Relaxed structures from a DFT study of the fcc Rh(001) / 6.9 O atoms per nm² / fcc Rh(001) junction

They can include metastable forms and reference structures, such as a clean host or a free molecule. Learned potentials proposed many of the starting structures, and made any amorphous part.

The stack (4 O and 79 Rh atoms), relaxed in r2SCAN under constraints:
83
Lattice="7.6016 0 0 0 7.6016 0 0 0 31" pbc="T T F"
Rh 1.9 0 6.5
Rh 5.701 0 6.5
Rh 0 1.9 6.5
Rh 3.801 1.9 6.5
Rh 1.9 3.801 6.5
Rh 5.701 3.801 6.5
Rh 0 5.701 6.5
Rh 3.801 5.701 6.5
Rh 0 0 8.4
Rh 3.801 0 8.4
Rh 1.9 1.9 8.4
Rh 5.701 1.9 8.4
Rh 0 3.801 8.4
Rh 3.801 3.801 8.4
Rh 1.9 5.701 8.4
Rh 5.701 5.701 8.4
Rh 5.686 0.012 10.286
Rh 3.8 1.907 10.313
Rh 7.594 1.865 10.251
Rh 1.941 3.823 10.259
Rh 5.68 3.803 10.291
Rh 0.006 5.72 10.287
Rh 3.782 5.706 10.313
Rh 1.906 7.59 10.306
Rh 0.087 3.726 12.016
Rh 1.99 1.802 12.224
Rh 5.61 2.008 12.233
Rh 5.58 5.832 12.162
Rh 0.093 7.517 12.221
Rh 3.775 0.007 12.329
Rh 3.758 3.83 12.324
Rh 1.915 5.691 12.342
O 6.682 4.748 13.33
O 6.783 1.074 13.436
O 0.897 2.737 13.486
Rh 3.724 1.858 14.312
Rh 3.778 5.768 14.318
Rh 1.911 0.047 14.371
Rh 5.428 3.744 14.41
Rh 2.015 3.916 14.494
Rh 0.138 5.845 14.52
Rh 5.646 7.546 14.474
O 6.866 2.693 15.215
Rh 3.793 0.022 16.326
Rh 5.691 5.713 16.337
Rh 0.037 0.031 16.376
Rh 5.647 1.834 16.42
Rh 1.941 1.916 16.35
Rh 3.78 3.849 16.409
Rh 0.128 3.91 16.421
Rh 1.949 5.784 16.371
Rh 1.912 0.048 18.273
Rh 5.715 0.017 18.267
Rh 0.029 1.931 18.261
Rh 3.812 1.929 18.274
Rh 1.927 3.836 18.294
Rh 5.715 3.838 18.267
Rh 0.015 5.74 18.276
Rh 3.819 5.74 18.272
Rh 0.013 0.043 20.195
Rh 3.811 0.033 20.184
Rh 1.903 1.937 20.196
Rh 5.71 1.932 20.173
Rh 0.009 3.846 20.184
Rh 3.818 3.836 20.186
Rh 1.916 5.743 20.19
Rh 5.719 5.737 20.189
Rh 1.913 0.037 22.077
Rh 5.714 0.037 22.077
Rh 0.013 1.938 22.077
Rh 3.813 1.938 22.077
Rh 1.913 3.838 22.077
Rh 5.714 3.838 22.077
Rh 0.013 5.739 22.077
Rh 3.813 5.739 22.077
Rh 0.013 0.037 23.977
Rh 3.813 0.037 23.977
Rh 1.913 1.938 23.977
Rh 5.714 1.938 23.977
Rh 0.013 3.838 23.977
Rh 3.813 3.838 23.977
Rh 1.913 5.739 23.977
Rh 5.714 5.739 23.977

The stack (4 O and 78 Rh atoms), relaxed in r2SCAN under constraints:
82
Lattice="7.6016 0 0 0 7.6016 0 0 0 31" pbc="T T F"
Rh 1.9 0 6.5
Rh 5.701 0 6.5
Rh 0 1.9 6.5
Rh 3.801 1.9 6.5
Rh 1.9 3.801 6.5
Rh 5.701 3.801 6.5
Rh 0 5.701 6.5
Rh 3.801 5.701 6.5
Rh 0 0 8.4
Rh 3.801 0 8.4
Rh 1.9 1.9 8.4
Rh 5.701 1.9 8.4
Rh 0 3.801 8.4
Rh 3.801 3.801 8.4
Rh 1.9 5.701 8.4
Rh 5.701 5.701 8.4
Rh 3.796 1.899 10.291
Rh 7.6 1.91 10.303
Rh 1.9 3.802 10.29
Rh 5.701 3.805 10.294
Rh 3.807 5.7 10.283
Rh 7.6 5.704 10.281
Rh 1.898 7.6 10.276
Rh 5.695 7.598 10.304
Rh 0.023 0.001 12.188
Rh 3.793 0.013 12.198
Rh 1.903 1.9 12.221
Rh 5.678 1.918 12.205
Rh 0.007 3.779 12.206
Rh 3.79 3.794 12.217
Rh 1.915 5.701 12.195
Rh 5.696 5.69 12.184
Rh 5.708 0.002 14.029
Rh 0.07 5.776 14.016
Rh 1.924 0.004 14.124
Rh 0.071 1.939 14.129
Rh 5.609 3.741 14.133
Rh 3.728 5.613 14.116
Rh 3.761 1.902 14.175
Rh 1.883 3.789 14.155
O 6.525 4.972 15.336
O 6.852 0.743 15.432
O 4.86 6.512 15.419
Rh 1.879 5.671 16.017
Rh 1.859 1.942 16.113
Rh 3.715 3.803 16.179
Rh 3.655 0.106 16.301
Rh 5.586 1.941 16.309
Rh 7.593 3.73 16.296
O 0.547 6.833 16.856
Rh 1.765 0.111 18.121
Rh 3.673 1.961 18.131
Rh 1.811 3.829 18.12
Rh 5.563 3.841 18.124
Rh 3.681 5.719 18.12
Rh 5.545 0.048 18.193
Rh 7.481 1.952 18.174
Rh 7.382 5.679 18.192
Rh 3.652 0.028 20.045
Rh 5.557 5.732 20.042
Rh 7.458 0.038 20.059
Rh 1.769 1.934 20.056
Rh 5.567 1.937 20.061
Rh 3.671 3.837 20.051
Rh 7.481 3.835 20.061
Rh 1.78 5.718 20.061
Rh 1.769 0.029 21.944
Rh 5.569 0.029 21.944
Rh 3.669 1.93 21.944
Rh 7.47 1.93 21.944
Rh 1.769 3.83 21.944
Rh 5.569 3.83 21.944
Rh 3.669 5.73 21.944
Rh 7.47 5.73 21.944
Rh 3.669 0.029 23.844
Rh 7.47 0.029 23.844
Rh 1.769 1.93 23.844
Rh 5.569 1.93 23.844
Rh 3.669 3.83 23.844
Rh 7.47 3.83 23.844
Rh 1.769 5.73 23.844
Rh 5.569 5.73 23.844

The stack (4 O and 77 Rh atoms), relaxed in r2SCAN under constraints:
81
Lattice="7.6016 0 0 0 7.6016 0 0 0 31" pbc="T T F"
Rh 1.9 0 6.5
Rh 5.701 0 6.5
Rh 0 1.9 6.5
Rh 3.801 1.9 6.5
Rh 1.9 3.801 6.5
Rh 5.701 3.801 6.5
Rh 0 5.701 6.5
Rh 3.801 5.701 6.5
Rh 0 0 8.4
Rh 3.801 0 8.4
Rh 1.9 1.9 8.4
Rh 5.701 1.9 8.4
Rh 0 3.801 8.4
Rh 3.801 3.801 8.4
Rh 1.9 5.701 8.4
Rh 5.701 5.701 8.4
Rh 1.904 0 10.295
Rh 0.002 1.897 10.3
Rh 3.801 1.896 10.288
Rh 1.898 3.799 10.296
Rh 5.696 3.798 10.297
Rh 0.007 5.713 10.288
Rh 3.796 5.702 10.293
Rh 5.705 7.6 10.283
Rh 3.79 0.003 12.207
Rh 1.907 1.907 12.205
Rh 5.705 1.894 12.195
Rh 0.008 3.794 12.223
Rh 3.802 3.795 12.195
Rh 1.888 5.696 12.203
Rh 5.692 5.697 12.221
Rh 7.593 7.582 12.206
Rh 5.699 3.811 14.039
Rh 5.678 7.575 14.037
Rh 3.784 1.907 14.091
Rh 7.568 1.946 14.1
Rh 1.935 3.791 14.112
Rh 3.779 5.699 14.099
Rh 7.588 5.659 14.1
Rh 1.925 7.554 14.122
O 0.646 0.687 15.423
Rh 5.785 1.896 16.102
Rh 3.782 3.857 16.07
O 5.776 3.877 16.081
O 0.066 5.648 16.066
Rh 1.983 5.67 16.094
O 5.774 7.504 16.082
Rh 3.792 7.556 16.082
Rh 1.906 1.969 16.157
Rh 1.952 0.025 18.035
Rh 3.8 1.909 18.033
Rh 1.939 3.795 18.02
Rh 0.036 5.709 18.036
Rh 3.795 5.707 18.039
Rh 0.056 1.922 18.067
Rh 5.744 3.814 18.103
Rh 5.754 7.6 18.1
Rh 0.041 0.009 19.932
Rh 1.941 1.909 19.947
Rh 5.739 1.91 19.946
Rh 0.044 3.813 19.936
Rh 1.926 5.712 19.944
Rh 5.731 5.709 19.923
Rh 3.837 0.009 19.952
Rh 3.834 3.808 19.955
Rh 1.935 0.009 21.835
Rh 5.736 0.009 21.835
Rh 0.035 1.91 21.835
Rh 3.835 1.91 21.835
Rh 1.935 3.81 21.835
Rh 5.736 3.81 21.835
Rh 0.035 5.711 21.835
Rh 3.835 5.711 21.835
Rh 0.035 0.009 23.736
Rh 3.835 0.009 23.736
Rh 1.935 1.91 23.736
Rh 5.736 1.91 23.736
Rh 0.035 3.81 23.736
Rh 3.835 3.81 23.736
Rh 1.935 5.711 23.736
Rh 5.736 5.711 23.736

One of the parted halves (1 O and 32 Rh atoms), relaxed in r2SCAN with the first 16 atoms held:
33
Lattice="7.6016 0 0 0 7.6016 0 0 0 31" pbc="T T F"
Rh 1.9 0 6.5
Rh 5.701 0 6.5
Rh 0 1.9 6.5
Rh 3.801 1.9 6.5
Rh 1.9 3.801 6.5
Rh 5.701 3.801 6.5
Rh 0 5.701 6.5
Rh 3.801 5.701 6.5
Rh 0 0 8.4
Rh 3.801 0 8.4
Rh 1.9 1.9 8.4
Rh 5.701 1.9 8.4
Rh 0 3.801 8.4
Rh 3.801 3.801 8.4
Rh 1.9 5.701 8.4
Rh 5.701 5.701 8.4
Rh 0 1.9 10.239
Rh 3.801 1.901 10.328
Rh 1.907 3.807 10.287
Rh 5.696 3.808 10.287
Rh 0 5.701 10.329
Rh 3.801 5.701 10.308
Rh 1.906 7.595 10.286
Rh 5.695 7.595 10.287
Rh 3.801 0.003 12.125
Rh 3.8 3.798 12.126
Rh 1.9 5.701 12.125
Rh 5.702 5.701 12.125
Rh 0 0.009 12.175
Rh 1.889 1.901 12.173
Rh 5.713 1.9 12.173
Rh 0 3.792 12.176
O 7.6 1.899 13.128

One of the parted halves (3 O and 47 Rh atoms), relaxed in r2SCAN with the first 16 atoms held:
50
Lattice="7.6016 0 0 0 7.6016 0 0 0 31" pbc="T T F"
Rh 1.9 0 22.015
Rh 5.701 0 22.015
Rh 0 1.9 22.015
Rh 3.801 1.9 22.015
Rh 1.9 3.801 22.015
Rh 5.701 3.801 22.015
Rh 0 5.701 22.015
Rh 3.801 5.701 22.015
Rh 0 0 23.915
Rh 3.801 0 23.915
Rh 1.9 1.9 23.915
Rh 5.701 1.9 23.915
Rh 0 3.801 23.915
Rh 3.801 3.801 23.915
Rh 1.9 5.701 23.915
Rh 5.701 5.701 23.915
O 0 4.111 13.438
O 2.054 1.794 13.495
O 5.546 1.794 13.495
Rh 3.801 1.97 14.385
Rh 1.732 3.634 14.389
Rh 5.869 3.634 14.389
Rh 1.877 0.085 14.463
Rh 5.725 0.085 14.464
Rh 0 5.749 14.461
Rh 3.801 5.689 14.505
Rh 0 0.026 16.297
Rh 3.801 3.807 16.299
Rh 1.889 5.701 16.282
Rh 5.713 5.7 16.282
Rh 3.801 7.581 16.335
Rh 1.89 1.902 16.373
Rh 5.712 1.902 16.373
Rh 0 3.775 16.381
Rh 1.903 0.003 18.198
Rh 5.699 0.004 18.198
Rh 3.801 1.904 18.218
Rh 1.899 3.793 18.222
Rh 5.702 3.793 18.222
Rh 0 5.706 18.209
Rh 3.801 5.684 18.163
Rh 0 1.91 18.254
Rh 1.911 1.894 20.123
Rh 5.69 1.894 20.122
Rh 0 3.817 20.125
Rh 3.801 3.812 20.133
Rh 1.907 5.703 20.129
Rh 5.695 5.703 20.129
Rh 0 7.589 20.119
Rh 3.801 7.59 20.126

One of the parted halves (2 O and 32 Rh atoms), relaxed in r2SCAN with the first 16 atoms held:
34
Lattice="7.6016 0 0 0 7.6016 0 0 0 31" pbc="T T F"
Rh 1.9 0 6.5
Rh 5.701 0 6.5
Rh 0 1.9 6.5
Rh 3.801 1.9 6.5
Rh 1.9 3.801 6.5
Rh 5.701 3.801 6.5
Rh 0 5.701 6.5
Rh 3.801 5.701 6.5
Rh 0 0 8.4
Rh 3.801 0 8.4
Rh 1.9 1.9 8.4
Rh 5.701 1.9 8.4
Rh 0 3.801 8.4
Rh 3.801 3.801 8.4
Rh 1.9 5.701 8.4
Rh 5.701 5.701 8.4
Rh 0 1.9 10.235
Rh 3.801 5.701 10.235
Rh 1.9 0 10.275
Rh 5.702 0 10.276
Rh 1.901 3.801 10.276
Rh 5.701 3.8 10.275
Rh 3.801 1.901 10.357
Rh 0.001 5.701 10.357
Rh 0 0.011 12.168
Rh 1.884 1.899 12.166
Rh 5.718 1.9 12.166
Rh 0 3.789 12.168
Rh 3.803 3.812 12.167
Rh 1.918 5.701 12.166
Rh 5.686 5.701 12.164
Rh 3.802 7.59 12.167
O 0.001 1.9 13.13
O 3.803 5.703 13.129

One of the parted halves (2 O and 47 Rh atoms), relaxed in r2SCAN with the first 16 atoms held:
49
Lattice="7.6016 0 0 0 7.6016 0 0 0 31" pbc="T T F"
Rh 1.9 0 22.015
Rh 5.701 0 22.015
Rh 0 1.9 22.015
Rh 3.801 1.9 22.015
Rh 1.9 3.801 22.015
Rh 5.701 3.801 22.015
Rh 0 5.701 22.015
Rh 3.801 5.701 22.015
Rh 0 0 23.915
Rh 3.801 0 23.915
Rh 1.9 1.9 23.915
Rh 5.701 1.9 23.915
Rh 0 3.801 23.915
Rh 3.801 3.801 23.915
Rh 1.9 5.701 23.915
Rh 5.701 5.701 23.915
O 5.459 1.802 13.484
O 0.098 4.044 13.482
Rh 5.879 3.625 14.381
Rh 5.726 0.089 14.455
Rh 3.764 1.933 14.455
Rh 1.81 3.771 14.455
Rh 3.836 5.666 14.502
Rh 7.572 5.739 14.456
Rh 1.938 7.567 14.526
Rh 0.001 0.022 16.288
Rh 1.878 1.899 16.292
Rh 3.803 3.791 16.293
Rh 1.902 5.7 16.335
Rh 5.711 5.698 16.293
Rh 3.802 7.599 16.336
Rh 5.731 1.902 16.379
Rh 7.601 3.77 16.378
Rh 1.899 0.001 18.186
Rh 5.698 0.002 18.203
Rh 3.794 1.907 18.214
Rh 7.597 1.905 18.236
Rh 1.899 3.804 18.204
Rh 5.71 3.792 18.231
Rh 3.817 5.685 18.177
Rh 7.594 5.708 18.214
Rh 1.911 1.894 20.122
Rh 5.69 1.894 20.125
Rh 0.006 3.813 20.125
Rh 3.797 3.807 20.133
Rh 1.908 5.704 20.128
Rh 5.694 5.705 20.132
Rh 0.006 7.591 20.122
Rh 3.798 7.595 20.128

One of the parted halves (2 O and 31 Rh atoms), relaxed in r2SCAN with the first 16 atoms held:
33
Lattice="7.6016 0 0 0 7.6016 0 0 0 31" pbc="T T F"
Rh 1.9 0 6.5
Rh 5.701 0 6.5
Rh 0 1.9 6.5
Rh 3.801 1.9 6.5
Rh 1.9 3.801 6.5
Rh 5.701 3.801 6.5
Rh 0 5.701 6.5
Rh 3.801 5.701 6.5
Rh 0 0 8.4
Rh 3.801 0 8.4
Rh 1.9 1.9 8.4
Rh 5.701 1.9 8.4
Rh 0 3.801 8.4
Rh 3.801 3.801 8.4
Rh 1.9 5.701 8.4
Rh 5.701 5.701 8.4
Rh 3.799 1.927 10.236
Rh 1.927 3.799 10.236
Rh 5.704 0 10.266
Rh 7.599 1.909 10.302
Rh 5.685 3.802 10.309
Rh 0 5.704 10.267
Rh 3.803 5.685 10.308
Rh 1.909 7.599 10.302
Rh 0.032 0.032 12.111
Rh 5.738 5.738 12.088
Rh 5.611 1.93 12.165
Rh 2.082 2.083 12.244
Rh 7.561 3.764 12.165
Rh 1.931 5.611 12.166
Rh 3.764 7.559 12.168
O 3.9 1.649 13.126
O 1.65 3.902 13.128

One of the parted halves (2 O and 48 Rh atoms), relaxed in r2SCAN with the first 16 atoms held:
50
Lattice="7.6016 0 0 0 7.6016 0 0 0 31" pbc="T T F"
Rh 1.9 0 22.015
Rh 5.701 0 22.015
Rh 0 1.9 22.015
Rh 3.801 1.9 22.015
Rh 1.9 3.801 22.015
Rh 5.701 3.801 22.015
Rh 0 5.701 22.015
Rh 3.801 5.701 22.015
Rh 0 0 23.915
Rh 3.801 0 23.915
Rh 1.9 1.9 23.915
Rh 5.701 1.9 23.915
Rh 0 3.801 23.915
Rh 3.801 3.801 23.915
Rh 1.9 5.701 23.915
Rh 5.701 5.701 23.915
O 1.899 1.901 13.464
O 5.703 5.701 13.465
Rh 1.902 0.018 14.457
Rh 0.021 1.9 14.458
Rh 3.781 1.9 14.459
Rh 1.901 3.781 14.456
Rh 5.701 3.819 14.458
Rh 3.819 5.701 14.46
Rh 7.582 5.7 14.459
Rh 5.701 7.582 14.456
Rh 5.701 1.9 16.233
Rh 1.899 5.7 16.233
Rh 3.801 0 16.331
Rh 0 3.8 16.331
Rh 3.801 3.8 16.331
Rh 0 7.601 16.33
Rh 1.9 1.9 16.375
Rh 5.701 5.701 16.374
Rh 5.701 0.003 18.208
Rh 3.804 1.9 18.209
Rh 7.599 1.9 18.209
Rh 1.9 3.803 18.208
Rh 5.701 3.798 18.208
Rh 0.002 5.701 18.209
Rh 3.798 5.701 18.208
Rh 1.9 7.599 18.208
Rh 0 0 20.132
Rh 3.801 0 20.131
Rh 1.9 1.9 20.131
Rh 5.701 1.9 20.127
Rh 0 3.8 20.131
Rh 3.801 3.801 20.131
Rh 1.9 5.701 20.127
Rh 5.701 5.701 20.131

One of the parted halves (1 O and 32 Rh atoms), relaxed in r2SCAN with the first 16 atoms held:
33
Lattice="7.6016 0 0 0 7.6016 0 0 0 31" pbc="T T F"
Rh 1.9 0 6.5
Rh 5.701 0 6.5
Rh 0 1.9 6.5
Rh 3.801 1.9 6.5
Rh 1.9 3.801 6.5
Rh 5.701 3.801 6.5
Rh 0 5.701 6.5
Rh 3.801 5.701 6.5
Rh 0 0 8.4
Rh 3.801 0 8.4
Rh 1.9 1.9 8.4
Rh 5.701 1.9 8.4
Rh 0 3.801 8.4
Rh 3.801 3.801 8.4
Rh 1.9 5.701 8.4
Rh 5.701 5.701 8.4
Rh 1.901 0 10.238
Rh 5.701 0 10.329
Rh 3.807 1.907 10.287
Rh 7.596 1.907 10.287
Rh 1.901 3.801 10.33
Rh 5.701 3.801 10.308
Rh 3.807 5.695 10.287
Rh 7.596 5.695 10.287
Rh 5.701 1.899 12.125
Rh 0 3.801 12.126
Rh 3.801 3.801 12.126
Rh 5.701 5.704 12.126
Rh 0.012 0.001 12.173
Rh 3.789 0.001 12.172
Rh 1.901 1.892 12.175
Rh 1.901 5.712 12.175
O 1.898 0 13.129

One of the parted halves (3 O and 47 Rh atoms), relaxed in r2SCAN with the first 16 atoms held:
50
Lattice="7.6016 0 0 0 7.6016 0 0 0 31" pbc="T T F"
Rh 1.9 0 22.015
Rh 5.701 0 22.015
Rh 0 1.9 22.015
Rh 3.801 1.9 22.015
Rh 1.9 3.801 22.015
Rh 5.701 3.801 22.015
Rh 0 5.701 22.015
Rh 3.801 5.701 22.015
Rh 0 0 23.915
Rh 3.801 0 23.915
Rh 1.9 1.9 23.915
Rh 5.701 1.9 23.915
Rh 0 3.801 23.915
Rh 3.801 3.801 23.915
Rh 1.9 5.701 23.915
Rh 5.701 5.701 23.915
O 5.392 1.9 13.437
O 0.106 3.956 13.493
O 0.105 7.446 13.493
Rh 5.869 0.167 14.387
Rh 5.87 3.634 14.387
Rh 7.535 5.701 14.386
Rh 1.815 0.025 14.464
Rh 3.755 1.9 14.462
Rh 1.815 3.775 14.464
Rh 3.815 5.701 14.504
Rh 3.801 0.011 16.282
Rh 1.874 1.9 16.299
Rh 3.801 3.79 16.282
Rh 1.921 5.701 16.335
Rh 5.695 5.701 16.299
Rh 7.6 0.011 16.372
Rh 5.726 1.9 16.381
Rh 7.6 3.79 16.371
Rh 5.709 0.001 18.221
Rh 3.796 1.9 18.208
Rh 1.897 3.803 18.197
Rh 5.709 3.799 18.222
Rh 3.818 5.701 18.162
Rh 7.598 5.701 18.218
Rh 1.897 7.599 18.197
Rh 7.592 1.9 18.256
Rh 1.914 1.9 20.119
Rh 5.685 1.9 20.125
Rh 0.006 3.812 20.122
Rh 3.798 3.807 20.129
Rh 1.912 5.701 20.125
Rh 5.689 5.701 20.132
Rh 0.006 7.59 20.122
Rh 3.798 7.595 20.129

One of the parted halves (2 O and 32 Rh atoms), relaxed in r2SCAN with the first 16 atoms held:
34
Lattice="7.6016 0 0 0 7.6016 0 0 0 31" pbc="T T F"
Rh 1.9 0 6.5
Rh 5.701 0 6.5
Rh 0 1.9 6.5
Rh 3.801 1.9 6.5
Rh 1.9 3.801 6.5
Rh 5.701 3.801 6.5
Rh 0 5.701 6.5
Rh 3.801 5.701 6.5
Rh 0 0 8.4
Rh 3.801 0 8.4
Rh 1.9 1.9 8.4
Rh 5.701 1.9 8.4
Rh 0 3.801 8.4
Rh 3.801 3.801 8.4
Rh 1.9 5.701 8.4
Rh 5.701 5.701 8.4
Rh 1.9 0 10.235
Rh 5.701 3.801 10.235
Rh 0 1.901 10.275
Rh 3.801 1.9 10.276
Rh 0 5.701 10.276
Rh 3.801 5.701 10.276
Rh 5.701 0 10.356
Rh 1.9 3.801 10.356
Rh 0.015 0 12.165
Rh 3.785 0 12.165
Rh 1.9 1.887 12.167
Rh 5.699 1.913 12.166
Rh 3.814 3.8 12.164
Rh 7.585 3.8 12.166
Rh 1.9 5.714 12.167
Rh 5.699 5.688 12.167
O 1.902 0.002 13.13
O 5.7 3.8 13.129

One of the parted halves (2 O and 47 Rh atoms), relaxed in r2SCAN with the first 16 atoms held:
49
Lattice="7.6016 0 0 0 7.6016 0 0 0 31" pbc="T T F"
Rh 1.9 0 22.015
Rh 5.701 0 22.015
Rh 0 1.9 22.015
Rh 3.801 1.9 22.015
Rh 1.9 3.801 22.015
Rh 5.701 3.801 22.015
Rh 0 5.701 22.015
Rh 3.801 5.701 22.015
Rh 0 0 23.915
Rh 3.801 0 23.915
Rh 1.9 1.9 23.915
Rh 5.701 1.9 23.915
Rh 0 3.801 23.915
Rh 3.801 3.801 23.915
Rh 1.9 5.701 23.915
Rh 5.701 5.701 23.915
O 5.459 1.999 13.485
O 0.097 7.358 13.485
Rh 5.878 0.174 14.383
Rh 1.81 0.029 14.456
Rh 3.764 1.867 14.457
Rh 5.726 3.711 14.456
Rh 1.938 3.835 14.526
Rh 3.837 5.737 14.504
Rh 7.572 5.663 14.458
Rh 3.803 0.009 16.295
Rh 1.879 1.902 16.293
Rh 0.002 3.778 16.289
Rh 3.802 3.803 16.337
Rh 1.902 5.702 16.336
Rh 5.711 5.704 16.294
Rh 0 0.03 16.38
Rh 5.732 1.899 16.38
Rh 5.71 0.009 18.232
Rh 3.794 1.893 18.214
Rh 7.597 1.896 18.238
Rh 1.899 3.8 18.187
Rh 5.698 3.799 18.204
Rh 3.817 5.717 18.177
Rh 7.594 5.694 18.214
Rh 1.899 7.599 18.205
Rh 1.911 1.906 20.123
Rh 5.69 1.906 20.125
Rh 0.006 3.811 20.122
Rh 3.798 3.807 20.129
Rh 1.908 5.698 20.129
Rh 5.694 5.697 20.133
Rh 0.006 7.59 20.125
Rh 3.797 7.595 20.134

One of the parted halves (2 O and 39 Rh atoms), relaxed in r2SCAN with the first 16 atoms held:
41
Lattice="7.6016 0 0 0 7.6016 0 0 0 31" pbc="T T F"
Rh 1.9 0 6.5
Rh 5.701 0 6.5
Rh 0 1.9 6.5
Rh 3.801 1.9 6.5
Rh 1.9 3.801 6.5
Rh 5.701 3.801 6.5
Rh 0 5.701 6.5
Rh 3.801 5.701 6.5
Rh 0 0 8.4
Rh 3.801 0 8.4
Rh 1.9 1.9 8.4
Rh 5.701 1.9 8.4
Rh 0 3.801 8.4
Rh 3.801 3.801 8.4
Rh 1.9 5.701 8.4
Rh 5.701 5.701 8.4
Rh 1.899 0.002 10.313
Rh 5.698 0.002 10.3
Rh 3.795 1.907 10.289
Rh 7.595 1.908 10.271
Rh 1.9 3.805 10.3
Rh 5.71 3.793 10.276
Rh 3.813 5.69 10.324
Rh 7.594 5.707 10.289
Rh 5.731 1.902 12.144
Rh -0.001 3.773 12.143
Rh 0.001 0.022 12.232
Rh 1.88 1.902 12.229
Rh 3.801 3.797 12.228
Rh 1.903 5.705 12.191
Rh 5.707 5.703 12.231
Rh 3.798 7.601 12.19
Rh 3.834 5.667 14.017
Rh 1.932 7.574 13.988
Rh 5.731 0.1 14.061
Rh 3.762 1.94 14.063
Rh 5.882 3.621 14.132
Rh 1.801 3.769 14.062
Rh 7.564 5.741 14.062
O 5.456 1.809 15.038
O 0.097 4.048 15.037

One of the parted halves (2 O and 40 Rh atoms), relaxed in r2SCAN with the first 16 atoms held:
42
Lattice="7.6016 0 0 0 7.6016 0 0 0 31" pbc="T T F"
Rh 1.9 0 22.015
Rh 5.701 0 22.015
Rh 0 1.9 22.015
Rh 3.801 1.9 22.015
Rh 1.9 3.801 22.015
Rh 5.701 3.801 22.015
Rh 0 5.701 22.015
Rh 3.801 5.701 22.015
Rh 0 0 23.915
Rh 3.801 0 23.915
Rh 1.9 1.9 23.915
Rh 5.701 1.9 23.915
Rh 0 3.801 23.915
Rh 3.801 3.801 23.915
Rh 1.9 5.701 23.915
Rh 5.701 5.701 23.915
O 3.803 1.898 15.354
O 0.001 5.699 15.354
Rh 1.923 1.898 16.348
Rh 5.682 1.899 16.347
Rh 3.802 3.779 16.35
Rh 1.882 5.699 16.348
Rh 5.724 5.699 16.348
Rh 3.803 0.019 16.35
Rh 0.002 3.819 16.351
Rh 0.002 7.579 16.351
Rh 0.001 1.898 18.118
Rh 3.803 5.7 18.118
Rh 1.902 3.799 18.22
Rh 5.703 3.799 18.22
Rh 1.902 7.6 18.22
Rh 5.703 7.6 18.22
Rh 3.802 1.899 18.264
Rh 0.002 5.699 18.264
Rh 0.001 0 20.117
Rh 1.899 1.9 20.116
Rh 5.704 1.899 20.117
Rh 0.001 3.799 20.117
Rh 3.802 3.801 20.116
Rh 1.903 5.7 20.117
Rh 5.7 5.7 20.116
Rh 3.802 7.6 20.117

One of the parted halves (2 O and 31 Rh atoms, net moment 7.8 μB), relaxed in r2SCAN with the first 16 atoms held:
33
Lattice="7.6016 0 0 0 7.6016 0 0 0 31" pbc="T T F"
Rh 1.9 0 6.5
Rh 5.701 0 6.5
Rh 0 1.9 6.5
Rh 3.801 1.9 6.5
Rh 1.9 3.801 6.5
Rh 5.701 3.801 6.5
Rh 0 5.701 6.5
Rh 3.801 5.701 6.5
Rh 0 0 8.4
Rh 3.801 0 8.4
Rh 1.9 1.9 8.4
Rh 5.701 1.9 8.4
Rh 0 3.801 8.4
Rh 3.801 3.801 8.4
Rh 1.9 5.701 8.4
Rh 5.701 5.701 8.4
Rh 3.798 1.928 10.237
Rh 1.928 3.798 10.235
Rh 5.704 0 10.268
Rh 7.597 1.905 10.309
Rh 5.684 3.803 10.312
Rh 0 5.703 10.268
Rh 3.803 5.684 10.312
Rh 1.905 7.598 10.309
Rh 0.021 0.021 12.121
Rh 5.737 5.736 12.094
Rh 5.612 1.936 12.165
Rh 7.564 3.761 12.165
Rh 1.936 5.611 12.165
Rh 3.761 7.563 12.167
Rh 2.1 2.102 12.25
O 3.906 1.651 13.134
O 1.651 3.908 13.136
